Relaxed structures from a DFT study of thiophene adsorbed on TiN(111), with a full layer of O in the places of the next N, and H on one O in three

They can include metastable forms and reference structures, such as a clean host or a free molecule. Learned potentials proposed many of the starting structures, and made any amorphous part.

A slab (C4H8N36O24STi48), relaxed in r2SCAN+rVV10 with the first 48 atoms held:
121
Lattice="10.3475 0 0 -5.1737 8.9612 0 0 0 31" pbc="T T F"
O 1.725 0 5
O 6.898 0 5
O -0.862 1.494 5
O 4.311 1.494 5
O 1.725 2.987 5
O 6.898 2.987 5
O -0.862 4.481 5
O 4.311 4.481 5
O -3.449 5.974 5
O 1.725 5.974 5
O -0.862 7.468 5
O 4.311 7.468 5
Ti 3.449 0 5.95
Ti 8.623 0 5.95
Ti 0.862 1.494 5.95
Ti 6.036 1.494 5.95
Ti -1.725 2.987 5.95
Ti 3.449 2.987 5.95
Ti 0.862 4.481 5.95
Ti 6.036 4.481 5.95
Ti -1.725 5.974 5.95
Ti 3.449 5.974 5.95
Ti -4.311 7.468 5.95
Ti 0.862 7.468 5.95
N 0 0 7.17
N 5.174 0 7.17
N 2.587 1.494 7.17
N 7.761 1.494 7.17
N 0 2.987 7.17
N 5.174 2.987 7.17
N -2.587 4.481 7.17
N 2.587 4.481 7.17
N 0 5.974 7.17
N 5.174 5.974 7.17
N -2.587 7.468 7.17
N 2.587 7.468 7.17
Ti 1.725 0 8.389
Ti 6.898 0 8.389
Ti -0.862 1.494 8.389
Ti 4.311 1.494 8.389
Ti 1.725 2.987 8.389
Ti 6.898 2.987 8.389
Ti -0.862 4.481 8.389
Ti 4.311 4.481 8.389
Ti -3.449 5.974 8.389
Ti 1.725 5.974 8.389
Ti -0.862 7.468 8.389
Ti 4.311 7.468 8.389
N 0.861 1.497 9.616
N 6.034 1.498 9.616
N -1.72 2.987 9.616
N 3.454 2.988 9.616
N 0.86 4.477 9.614
N 6.034 4.477 9.614
N -1.726 5.978 9.615
N 3.447 5.978 9.616
N -4.308 7.468 9.615
N 0.866 7.468 9.616
N -1.727 8.958 9.613
N 3.447 8.957 9.614
Ti 5.174 0 10.838
Ti 10.347 -0.001 10.838
Ti 2.587 1.494 10.838
Ti 7.759 1.493 10.838
Ti -2.586 4.478 10.837
Ti 2.586 4.479 10.839
Ti 0 5.973 10.837
Ti 5.172 5.974 10.838
Ti 0.001 2.989 10.857
Ti 5.175 2.99 10.858
Ti -2.586 7.47 10.858
Ti 2.587 7.47 10.857
N -0.858 1.502 12.068
N 4.316 1.503 12.069
N 1.712 2.987 12.071
N 6.885 2.987 12.07
N -0.856 4.469 12.069
N 4.318 4.469 12.07
N -3.446 5.983 12.067
N 1.729 5.982 12.069
N -0.874 7.468 12.066
N 4.299 7.468 12.071
N -3.444 8.95 12.068
N 1.73 8.951 12.07
Ti 0.905 1.422 13.249
Ti 8.541 2.986 13.248
Ti -1.686 5.908 13.247
Ti 3.489 5.903 13.249
Ti 0.778 7.468 13.25
Ti 3.487 0.069 13.255
Ti 8.663 0.072 13.255
Ti 6.075 1.423 13.252
Ti 3.368 2.988 13.252
Ti 0.902 4.553 13.257
Ti 6.079 4.554 13.258
Ti 5.957 7.47 13.258
O 10.343 0 14.274
O 2.585 1.49 14.275
O 7.759 1.49 14.275
O 2.584 4.479 14.276
O 7.762 4.476 14.272
O -0.003 5.971 14.278
O 5.169 5.971 14.271
O -0.004 8.957 14.277
O -0.002 2.982 14.384
O 5.174 2.987 14.386
O -2.588 7.467 14.351
O 2.584 7.465 14.383
H -0.001 2.961 15.346
H 5.181 2.995 15.348
H -2.53 7.463 15.323
H 2.577 7.464 15.345
H -1.171 5.716 17.052
C -2.041 6.328 17.232
S 6.756 5.62 17.338
C -2.108 7.696 17.337
H -1.24 8.339 17.27
C 5.999 7.139 17.529
C -3.439 8.161 17.505
H 1.463 0.243 17.578
H 4.927 7.202 17.622

A slab (C4H8N36O24STi48), relaxed in r2SCAN+rVV10 with the first 48 atoms held:
121
Lattice="10.3475 0 0 -5.1737 8.9612 0 0 0 31" pbc="T T F"
O 1.725 0 5
O 6.898 0 5
O -0.862 1.494 5
O 4.311 1.494 5
O 1.725 2.987 5
O 6.898 2.987 5
O -0.862 4.481 5
O 4.311 4.481 5
O -3.449 5.974 5
O 1.725 5.974 5
O -0.862 7.468 5
O 4.311 7.468 5
Ti 3.449 0 5.95
Ti 8.623 0 5.95
Ti 0.862 1.494 5.95
Ti 6.036 1.494 5.95
Ti -1.725 2.987 5.95
Ti 3.449 2.987 5.95
Ti 0.862 4.481 5.95
Ti 6.036 4.481 5.95
Ti -1.725 5.974 5.95
Ti 3.449 5.974 5.95
Ti -4.311 7.468 5.95
Ti 0.862 7.468 5.95
N 0 0 7.17
N 5.174 0 7.17
N 2.587 1.494 7.17
N 7.761 1.494 7.17
N 0 2.987 7.17
N 5.174 2.987 7.17
N -2.587 4.481 7.17
N 2.587 4.481 7.17
N 0 5.974 7.17
N 5.174 5.974 7.17
N -2.587 7.468 7.17
N 2.587 7.468 7.17
Ti 1.725 0 8.389
Ti 6.898 0 8.389
Ti -0.862 1.494 8.389
Ti 4.311 1.494 8.389
Ti 1.725 2.987 8.389
Ti 6.898 2.987 8.389
Ti -0.862 4.481 8.389
Ti 4.311 4.481 8.389
Ti -3.449 5.974 8.389
Ti 1.725 5.974 8.389
Ti -0.862 7.468 8.389
Ti 4.311 7.468 8.389
N 0.86 1.498 9.616
N 6.034 1.497 9.615
N -1.721 2.988 9.616
N 3.453 2.988 9.616
N 0.86 4.477 9.614
N 6.034 4.477 9.613
N -1.726 5.979 9.616
N 3.448 5.978 9.616
N -4.307 7.468 9.616
N 0.867 7.468 9.616
N -1.726 8.958 9.614
N 3.447 8.957 9.614
Ti 0 0 10.838
Ti 2.584 1.492 10.837
Ti 7.76 1.492 10.838
Ti -2.586 4.481 10.838
Ti 2.586 4.479 10.838
Ti -0.001 5.974 10.838
Ti 5.174 5.974 10.838
Ti 0 8.958 10.837
Ti 0.001 2.99 10.857
Ti 5.175 2.99 10.858
Ti -2.585 7.471 10.858
Ti 2.589 7.47 10.858
N -0.858 1.502 12.069
N 4.315 1.501 12.065
N 1.711 2.987 12.07
N 6.886 2.988 12.068
N -0.856 4.47 12.069
N 4.319 4.47 12.069
N -3.445 5.982 12.07
N 1.729 5.983 12.069
N -0.874 7.468 12.07
N 4.299 7.468 12.07
N 1.732 8.949 12.07
N -3.442 8.951 12.07
Ti 0.904 1.424 13.249
Ti 6.077 1.427 13.247
Ti 8.54 2.987 13.249
Ti -1.683 5.904 13.249
Ti 5.955 7.47 13.248
Ti 3.492 0.074 13.256
Ti 8.664 0.071 13.259
Ti 3.371 2.989 13.25
Ti 6.077 4.55 13.264
Ti 0.902 4.553 13.255
Ti 3.491 5.902 13.251
Ti 0.781 7.47 13.252
O 5.172 0 14.276
O 2.586 1.491 14.277
O 7.758 1.491 14.276
O 5.172 2.981 14.35
O -2.586 4.479 14.274
O 2.581 4.477 14.272
O -0.001 5.971 14.275
O 5.175 5.975 14.271
O 5.173 8.959 14.276
O -0.003 2.985 14.384
O -2.587 7.467 14.383
O 2.587 7.462 14.386
H 5.161 2.917 15.321
H -0.019 2.983 15.345
H 2.592 7.441 15.348
H -2.585 7.471 15.345
H 2.807 2.737 17.209
H 4.981 1.253 17.275
C 4.974 2.333 17.327
C 3.824 3.082 17.298
S 4.17 4.753 17.344
H 7.15 2.745 17.381
C 6.143 3.138 17.387
C 5.854 4.476 17.404
H 6.541 5.307 17.414

A slab (C4H8N36O24STi48), relaxed in r2SCAN+rVV10 with the first 48 atoms held:
121
Lattice="10.3475 0 0 -5.1737 8.9612 0 0 0 31" pbc="T T F"
O 1.725 0 5
O 6.898 0 5
O -0.862 1.494 5
O 4.311 1.494 5
O 1.725 2.987 5
O 6.898 2.987 5
O -0.862 4.481 5
O 4.311 4.481 5
O -3.449 5.974 5
O 1.725 5.974 5
O -0.862 7.468 5
O 4.311 7.468 5
Ti 3.449 0 5.95
Ti 8.623 0 5.95
Ti 0.862 1.494 5.95
Ti 6.036 1.494 5.95
Ti -1.725 2.987 5.95
Ti 3.449 2.987 5.95
Ti 0.862 4.481 5.95
Ti 6.036 4.481 5.95
Ti -1.725 5.974 5.95
Ti 3.449 5.974 5.95
Ti -4.311 7.468 5.95
Ti 0.862 7.468 5.95
N 0 0 7.17
N 5.174 0 7.17
N 2.587 1.494 7.17
N 7.761 1.494 7.17
N 0 2.987 7.17
N 5.174 2.987 7.17
N -2.587 4.481 7.17
N 2.587 4.481 7.17
N 0 5.974 7.17
N 5.174 5.974 7.17
N -2.587 7.468 7.17
N 2.587 7.468 7.17
Ti 1.725 0 8.389
Ti 6.898 0 8.389
Ti -0.862 1.494 8.389
Ti 4.311 1.494 8.389
Ti 1.725 2.987 8.389
Ti 6.898 2.987 8.389
Ti -0.862 4.481 8.389
Ti 4.311 4.481 8.389
Ti -3.449 5.974 8.389
Ti 1.725 5.974 8.389
Ti -0.862 7.468 8.389
Ti 4.311 7.468 8.389
N 0.861 1.497 9.616
N 6.034 1.498 9.616
N -1.72 2.987 9.616
N 3.454 2.988 9.616
N 0.86 4.477 9.614
N 6.034 4.478 9.614
N -1.726 5.978 9.615
N 3.447 5.978 9.616
N -4.308 7.468 9.616
N 0.866 7.468 9.616
N -1.727 8.958 9.613
N 3.447 8.957 9.614
Ti 5.175 0.001 10.837
Ti 10.346 -0.001 10.838
Ti 2.587 1.494 10.838
Ti 7.76 1.493 10.838
Ti -2.586 4.479 10.837
Ti 2.586 4.479 10.838
Ti 0 5.973 10.837
Ti 5.172 5.974 10.838
Ti 0.001 2.989 10.857
Ti 5.175 2.99 10.858
Ti -2.586 7.47 10.858
Ti 2.587 7.47 10.857
N -0.858 1.501 12.068
N 4.317 1.503 12.069
N 1.712 2.987 12.07
N 6.885 2.987 12.07
N -0.856 4.469 12.07
N 4.318 4.469 12.07
N -3.445 5.982 12.068
N 1.729 5.982 12.068
N -0.874 7.467 12.066
N 4.299 7.468 12.071
N -3.444 8.95 12.068
N 1.73 8.951 12.07
Ti 0.905 1.422 13.25
Ti 8.541 2.986 13.248
Ti 3.489 5.903 13.249
Ti 0.778 7.468 13.248
Ti 3.488 0.069 13.254
Ti 8.664 0.072 13.256
Ti 6.076 1.423 13.252
Ti 3.368 2.987 13.252
Ti 0.903 4.552 13.256
Ti 6.079 4.554 13.258
Ti -1.685 5.906 13.251
Ti 5.957 7.469 13.257
O 10.343 0 14.275
O 2.585 1.489 14.276
O 7.759 1.49 14.275
O 2.584 4.478 14.276
O 7.761 4.475 14.271
O -0.001 5.971 14.276
O 5.168 5.971 14.272
O -0.003 8.957 14.276
O -0.002 2.983 14.384
O 5.174 2.987 14.386
O -2.585 7.465 14.35
O 2.582 7.465 14.383
H -0.006 2.97 15.346
H 5.181 2.995 15.348
H -2.538 7.491 15.322
H 2.561 7.459 15.345
H 1.709 0.355 17.283
H -1.183 5.617 17.336
C 6.083 7.307 17.343
H 5.017 7.458 17.299
C -1.976 7.677 17.347
H -1.057 8.248 17.316
C -3.275 8.253 17.335
S 6.729 5.726 17.361
C -2.012 6.305 17.361

A slab (C4H8N36O24STi48), relaxed in r2SCAN+rVV10 with the first 48 atoms held:
121
Lattice="10.3475 0 0 -5.1737 8.9612 0 0 0 31" pbc="T T F"
O 1.725 0 5
O 6.898 0 5
O -0.862 1.494 5
O 4.311 1.494 5
O 1.725 2.987 5
O 6.898 2.987 5
O -0.862 4.481 5
O 4.311 4.481 5
O -3.449 5.974 5
O 1.725 5.974 5
O -0.862 7.468 5
O 4.311 7.468 5
Ti 3.449 0 5.95
Ti 8.623 0 5.95
Ti 0.862 1.494 5.95
Ti 6.036 1.494 5.95
Ti -1.725 2.987 5.95
Ti 3.449 2.987 5.95
Ti 0.862 4.481 5.95
Ti 6.036 4.481 5.95
Ti -1.725 5.974 5.95
Ti 3.449 5.974 5.95
Ti -4.311 7.468 5.95
Ti 0.862 7.468 5.95
N 0 0 7.17
N 5.174 0 7.17
N 2.587 1.494 7.17
N 7.761 1.494 7.17
N 0 2.987 7.17
N 5.174 2.987 7.17
N -2.587 4.481 7.17
N 2.587 4.481 7.17
N 0 5.974 7.17
N 5.174 5.974 7.17
N -2.587 7.468 7.17
N 2.587 7.468 7.17
Ti 1.725 0 8.389
Ti 6.898 0 8.389
Ti -0.862 1.494 8.389
Ti 4.311 1.494 8.389
Ti 1.725 2.987 8.389
Ti 6.898 2.987 8.389
Ti -0.862 4.481 8.389
Ti 4.311 4.481 8.389
Ti -3.449 5.974 8.389
Ti 1.725 5.974 8.389
Ti -0.862 7.468 8.389
Ti 4.311 7.468 8.389
N 0.861 1.497 9.616
N 6.034 1.498 9.616
N -1.72 2.987 9.615
N 3.453 2.988 9.616
N 0.86 4.477 9.613
N 6.034 4.477 9.614
N -1.726 5.978 9.616
N 3.447 5.979 9.616
N -4.308 7.468 9.616
N 0.866 7.468 9.616
N -1.726 8.958 9.614
N 3.447 8.958 9.614
Ti 5.175 0 10.838
Ti 2.587 1.493 10.838
Ti 7.76 1.493 10.839
Ti 2.586 4.48 10.838
Ti 7.761 4.478 10.836
Ti 0 5.973 10.837
Ti 5.172 5.973 10.837
Ti 5.173 8.96 10.838
Ti 0.001 2.99 10.857
Ti 5.175 2.989 10.857
Ti -2.586 7.47 10.858
Ti 2.587 7.47 10.858
N -0.858 1.502 12.069
N 4.316 1.501 12.069
N 1.711 2.987 12.07
N 6.885 2.987 12.07
N -0.855 4.468 12.069
N 4.318 4.47 12.069
N -3.446 5.982 12.066
N 1.729 5.983 12.069
N -0.873 7.469 12.068
N 4.3 7.468 12.071
N 1.73 8.95 12.071
N -3.443 8.951 12.07
Ti 6.076 1.422 13.25
Ti 3.367 2.989 13.248
Ti 8.541 2.988 13.249
Ti -1.685 5.907 13.245
Ti 3.49 5.904 13.249
Ti 3.487 0.069 13.262
Ti 8.662 0.072 13.256
Ti 0.904 1.422 13.251
Ti 0.903 4.553 13.256
Ti 6.079 4.553 13.256
Ti 0.779 7.468 13.253
Ti 5.957 7.469 13.256
O 10.343 0 14.273
O 2.586 1.494 14.274
O 7.759 1.492 14.275
O 2.584 4.478 14.274
O 7.758 4.479 14.276
O -0.004 5.971 14.277
O 5.172 5.967 14.272
O -0.003 8.958 14.278
O -0.002 2.985 14.384
O 5.171 2.985 14.384
O -2.587 7.462 14.35
O 2.587 7.464 14.385
H -0.005 2.99 15.345
H 5.163 2.978 15.345
H -2.54 7.407 15.321
H 2.6 7.456 15.347
H 7.23 5.395 17.207
C -3.074 6.469 17.307
H -0.952 6.893 17.253
C -1.961 7.275 17.326
H 3.609 0.492 17.401
S 5.838 7.391 17.393
C -2.292 8.653 17.409
H 1 0.839 17.491
C -3.643 8.862 17.455

A slab (C4H8N36O24STi48), relaxed in rev-vdW-DF2 with the first 48 atoms held:
121
Lattice="10.362 0 0 -5.181 8.9737 0 0 0 31.0434" pbc="T T F"
O 1.727 0 5.007
O 6.908 0 5.007
O -0.863 1.496 5.007
O 4.317 1.496 5.007
O 1.727 2.991 5.007
O 6.908 2.991 5.007
O -0.863 4.487 5.007
O 4.317 4.487 5.007
O -3.454 5.982 5.007
O 1.727 5.982 5.007
O -0.863 7.479 5.007
O 4.317 7.479 5.007
Ti 3.454 0 5.958
Ti 8.635 0 5.958
Ti 0.863 1.496 5.958
Ti 6.045 1.496 5.958
Ti -1.727 2.991 5.958
Ti 3.454 2.991 5.958
Ti 0.863 4.487 5.958
Ti 6.045 4.487 5.958
Ti -1.727 5.982 5.958
Ti 3.454 5.982 5.958
Ti -4.317 7.479 5.958
Ti 0.863 7.479 5.958
N 0 0 7.18
N 5.181 0 7.18
N 2.591 1.496 7.18
N 7.772 1.496 7.18
N 0 2.991 7.18
N 5.181 2.991 7.18
N -2.591 4.487 7.18
N 2.591 4.487 7.18
N 0 5.982 7.18
N 5.181 5.982 7.18
N -2.591 7.479 7.18
N 2.591 7.479 7.18
Ti 1.727 0 8.401
Ti 6.908 0 8.401
Ti -0.863 1.496 8.401
Ti 4.317 1.496 8.401
Ti 1.727 2.991 8.401
Ti 6.908 2.991 8.401
Ti -0.863 4.487 8.401
Ti 4.317 4.487 8.401
Ti -3.454 5.982 8.401
Ti 1.727 5.982 8.401
Ti -0.863 7.479 8.401
Ti 4.317 7.479 8.401
N 0.862 1.5 9.629
N 6.043 1.499 9.629
N -1.723 2.992 9.629
N 3.458 2.992 9.629
N 0.861 4.484 9.627
N 6.042 4.484 9.626
N -1.729 5.987 9.629
N 3.452 5.987 9.629
N -4.313 7.48 9.629
N 0.868 7.479 9.63
N -1.728 8.971 9.627
N 3.452 8.97 9.628
Ti 0 0 10.854
Ti 5.181 -0.001 10.854
Ti 2.588 1.495 10.853
Ti 7.771 1.494 10.853
Ti 0.001 2.993 10.872
Ti 5.182 2.993 10.872
Ti -2.59 4.487 10.851
Ti 2.588 4.486 10.851
Ti -0.001 5.983 10.853
Ti 5.181 5.984 10.851
Ti -2.589 7.482 10.873
Ti 2.592 7.481 10.872
N -0.859 1.504 12.084
N 4.323 1.503 12.081
N 1.713 2.991 12.083
N 6.895 2.992 12.082
N -0.857 4.477 12.083
N 4.324 4.478 12.08
N -3.449 5.992 12.082
N 1.731 5.992 12.082
N -0.876 7.479 12.086
N 4.305 7.479 12.084
N -3.447 8.964 12.086
N 1.734 8.963 12.087
Ti 3.495 0.074 13.276
Ti 8.675 0.071 13.277
Ti 0.905 1.427 13.268
Ti 6.084 1.431 13.271
Ti 3.38 2.992 13.261
Ti 8.553 2.992 13.265
Ti 0.905 4.559 13.272
Ti 6.085 4.555 13.276
Ti -1.686 5.913 13.265
Ti 3.495 5.912 13.265
Ti 0.783 7.48 13.269
Ti 5.963 7.479 13.267
O 5.179 0 14.304
O 2.59 1.497 14.306
O 7.771 1.494 14.301
O 2.586 4.483 14.296
O 7.771 4.485 14.297
O -0.001 5.979 14.3
O 5.18 5.98 14.295
O 5.18 8.971 14.302
O -0.004 2.99 14.409
O 5.182 2.994 14.382
O -2.592 7.475 14.409
O 2.59 7.471 14.41
H -0.031 2.988 15.381
H 5.139 3.004 15.367
H 2.594 7.443 15.383
H -2.593 7.459 15.381
H 3.006 2.736 16.885
C 3.877 3.303 17.205
H 5.424 1.783 17.398
S 3.79 5.007 17.388
C 5.152 2.837 17.456
C 6.057 3.883 17.797
C 5.452 5.115 17.808
H 7.113 3.729 18.011
H 5.896 6.084 18.019

A slab (C4H8N36O24STi48), relaxed in vdW-DF2 with the first 48 atoms held:
121
Lattice="10.6041 0 0 -5.3021 9.1834 0 0 0 31.7688" pbc="T T F"
O 1.768 0 5.124
O 7.069 0 5.124
O -0.883 1.531 5.124
O 4.418 1.531 5.124
O 1.768 3.061 5.124
O 7.069 3.061 5.124
O -0.883 4.592 5.124
O 4.418 4.592 5.124
O -3.535 6.122 5.124
O 1.768 6.122 5.124
O -0.883 7.653 5.124
O 4.418 7.653 5.124
Ti 3.534 0 6.098
Ti 8.837 0 6.098
Ti 0.883 1.531 6.098
Ti 6.186 1.531 6.098
Ti -1.768 3.061 6.098
Ti 3.534 3.061 6.098
Ti 0.883 4.592 6.098
Ti 6.186 4.592 6.098
Ti -1.768 6.122 6.098
Ti 3.534 6.122 6.098
Ti -4.418 7.653 6.098
Ti 0.883 7.653 6.098
N 0 0 7.348
N 5.302 0 7.348
N 2.651 1.531 7.348
N 7.953 1.531 7.348
N 0 3.061 7.348
N 5.302 3.061 7.348
N -2.651 4.592 7.348
N 2.651 4.592 7.348
N 0 6.122 7.348
N 5.302 6.122 7.348
N -2.651 7.653 7.348
N 2.651 7.653 7.348
Ti 1.768 0 8.597
Ti 7.069 0 8.597
Ti -0.883 1.531 8.597
Ti 4.418 1.531 8.597
Ti 1.768 3.061 8.597
Ti 7.069 3.061 8.597
Ti -0.883 4.592 8.597
Ti 4.418 4.592 8.597
Ti -3.535 6.122 8.597
Ti 1.768 6.122 8.597
Ti -0.883 7.653 8.597
Ti 4.418 7.653 8.597
N 6.183 4.587 9.849
N 0.882 1.536 9.852
N 6.184 1.534 9.853
N -1.762 3.061 9.852
N 3.54 3.062 9.852
N 0.88 4.588 9.851
N -1.769 6.128 9.852
N 3.532 6.127 9.851
N -4.413 7.655 9.851
N 0.888 7.654 9.853
N -1.769 9.18 9.852
N 3.532 9.18 9.851
Ti 0 0.001 11.096
Ti 5.302 -0.001 11.104
Ti 2.65 1.53 11.1
Ti 7.953 1.53 11.1
Ti 0.002 3.064 11.133
Ti 5.304 3.063 11.131
Ti -2.65 4.59 11.094
Ti 2.649 4.59 11.094
Ti 0 6.122 11.1
Ti 5.301 6.122 11.09
Ti -2.648 7.657 11.131
Ti 2.651 7.657 11.132
N -0.88 1.537 12.366
N 4.423 1.537 12.369
N 1.756 3.062 12.367
N 7.059 3.06 12.365
N -0.878 4.582 12.366
N 4.423 4.582 12.359
N -3.529 6.13 12.358
N 1.77 6.13 12.364
N -0.894 7.654 12.37
N 4.407 7.655 12.36
N -3.528 9.175 12.366
N 1.772 9.175 12.371
Ti 3.581 0.084 13.594
Ti 8.882 0.082 13.589
Ti 0.929 1.45 13.579
Ti 6.233 1.452 13.588
Ti 3.443 3.062 13.581
Ti 8.744 3.064 13.578
Ti 0.934 4.674 13.587
Ti 6.235 4.675 13.577
Ti -1.719 6.043 13.578
Ti 3.581 6.043 13.569
Ti 0.791 7.654 13.589
Ti 6.091 7.655 13.571
O 2.648 1.531 14.613
O 7.955 1.531 14.612
O 2.651 4.592 14.61
O 7.949 4.59 14.607
O -0.002 6.117 14.612
O 5.301 6.119 14.586
O -0.002 9.182 14.614
O 5.301 9.178 14.611
O -0.002 3.059 14.724
O 5.301 3.071 14.716
O -2.66 7.646 14.719
O 2.657 7.646 14.718
H -0.009 3.054 15.694
H 5.306 3.152 15.684
H -2.707 7.605 15.687
H 2.715 7.597 15.687
H 6.359 3.728 17.797
H 3.748 4.193 17.765
C 5.902 4.709 17.778
C 4.545 4.919 17.772
C 6.654 5.928 17.785
H -2.868 5.96 17.792
S 4.168 6.618 17.788
C 5.858 7.045 17.79
H -4.459 8.084 17.795
